Relaxed structures: Fm-3m Co(111) on Fm-3m Rb2TeCl6(111)

9 cells of Co(111) on 1 of Rb2TeCl6(111), with [01-1] along [10-1]; the film is strained by −3.5% and −3.5% in the plane and +3.8% along its normal. The learned potential PET-MAD placed the film on the substrate, for up to three pairs of terminations. DFT then relaxed up to 6 Å on each side of the interface, with the rest of the substrate held and the rest of the film rigid, and the same atoms of each slab alone.

The interface (Cl24Co54Rb8Te4), relaxed in r2SCAN+rVV10:
90
Lattice="7.1728 0 0 -3.5864 6.2118 0 0 0 48" pbc="T T F"
Cl 1.83 1.064 6.661
Cl 5.35 1.055 6.666
Cl 3.591 4.108 6.651
Rb 0.004 4.142 6.932
Te 0.007 0.001 8.07
Cl 0.004 2.054 9.602
Rb 3.587 2.071 9.645
Cl -1.8 5.184 9.603
Cl 1.812 5.183 9.6
Rb 0 0 12.545
Cl -1.79 3.108 12.543
Cl 1.79 3.108 12.543
Cl 0 6.208 12.543
Te 3.586 2.071 14.009
Cl 1.79 1.033 15.476
Cl 5.383 1.033 15.476
Rb 0 4.141 15.474
Cl 3.586 4.145 15.476
Cl 0 2.067 18.399
Rb 3.586 2.071 18.402
Cl -1.796 5.178 18.399
Cl 1.796 5.178 18.399
Te 0 4.141 19.866
Rb 0 0 21.33
Cl 3.586 0.004 21.333
Cl 1.796 3.104 21.333
Cl 5.376 3.104 21.333
Rb 0.378 4.113 24.041
Cl 5.801 0.561 24.142
Cl 2.07 1.309 25.001
Cl 4.437 4.114 25.074
Te -2.275 5.863 26.669
Rb 4.866 1.296 26.931
Cl 4.318 3.966 28.604
Cl 1.827 1.552 28.95
Cl 0.752 5.007 29.011
Co 1.915 0.206 30.945
Co 4.344 0.225 30.908
Co 0.702 2.264 30.921
Co 3.121 2.268 30.912
Co -0.478 4.333 30.931
Co 4.314 4.349 30.885
Co 6.7 0.207 31.028
Co 5.513 2.268 31.012
Co 1.945 4.348 30.952
Co 0.73 0.905 32.942
Co 3.123 0.902 32.91
Co 1.921 2.971 32.92
Co 4.305 2.982 32.949
Co -1.669 5.041 32.945
Co 0.726 5.044 32.915
Co 5.503 0.9 32.977
Co -0.468 2.977 32.971
Co 3.12 5.039 32.965
Co -0.471 1.595 35.023
Co 1.922 1.594 35.013
Co 4.308 1.594 35.019
Co -1.668 3.665 35.012
Co 0.726 3.666 35.019
Co 3.113 3.663 35.027
Co -2.862 5.734 35.022
Co -0.472 5.736 35.01
Co 1.919 5.733 35.025
Co 1.914 0.218 37.065
Co 4.305 0.218 37.065
Co 6.696 0.218 37.065
Co 0.719 2.288 37.065
Co 3.11 2.288 37.065
Co 5.5 2.288 37.065
Co -0.477 4.359 37.065
Co 1.914 4.359 37.065
Co 4.305 4.359 37.065
Co 0.719 0.908 39.164
Co 3.11 0.908 39.164
Co 5.5 0.908 39.164
Co -0.477 2.979 39.164
Co 1.914 2.979 39.164
Co 4.305 2.979 39.164
Co -1.672 5.049 39.164
Co 0.719 5.049 39.164
Co 3.109 5.049 39.164
Co -0.477 1.598 41.263
Co 1.914 1.598 41.263
Co 4.305 1.598 41.263
Co -1.672 3.669 41.263
Co 0.719 3.669 41.263
Co 3.11 3.669 41.263
Co -2.868 5.739 41.263
Co -0.477 5.739 41.263
Co 1.914 5.739 41.263

The strained slab of Fm-3m Co(111) alone (Co54), relaxed in r2SCAN+rVV10:
54
Lattice="7.1728 0 0 -3.5864 6.2118 0 0 0 24" pbc="T T F"
Co 1.926 0.206 6.913
Co 4.317 0.206 6.913
Co 6.708 0.206 6.913
Co 0.731 2.277 6.913
Co 3.122 2.277 6.913
Co 5.513 2.277 6.913
Co -0.465 4.347 6.913
Co 1.926 4.347 6.913
Co 4.317 4.347 6.913
Co 0.73 0.897 8.918
Co 3.121 0.897 8.918
Co 5.511 0.897 8.918
Co -0.466 2.967 8.918
Co 1.925 2.967 8.918
Co 4.316 2.967 8.918
Co -1.661 5.038 8.918
Co 0.73 5.038 8.918
Co 3.121 5.038 8.918
Co -0.464 1.586 10.994
Co 1.927 1.586 10.994
Co 4.318 1.586 10.994
Co -1.659 3.656 10.994
Co 0.732 3.656 10.994
Co 3.123 3.656 10.994
Co -2.855 5.727 10.994
Co -0.464 5.727 10.994
Co 1.927 5.727 10.994
Co 1.923 0.208 13.049
Co 4.314 0.208 13.049
Co 6.705 0.208 13.049
Co 0.727 2.279 13.049
Co 3.118 2.279 13.049
Co 5.509 2.279 13.049
Co -0.468 4.349 13.049
Co 1.923 4.349 13.049
Co 4.314 4.349 13.049
Co 0.727 0.898 15.148
Co 3.118 0.898 15.148
Co 5.509 0.898 15.148
Co -0.468 2.969 15.148
Co 1.923 2.969 15.148
Co 4.314 2.969 15.148
Co -1.664 5.039 15.148
Co 0.727 5.039 15.148
Co 3.118 5.039 15.148
Co -0.468 1.588 17.247
Co 1.923 1.588 17.247
Co 4.314 1.588 17.247
Co -1.664 3.659 17.247
Co 0.727 3.659 17.247
Co 3.118 3.659 17.247
Co -2.859 5.73 17.247
Co -0.468 5.73 17.247
Co 1.923 5.73 17.247
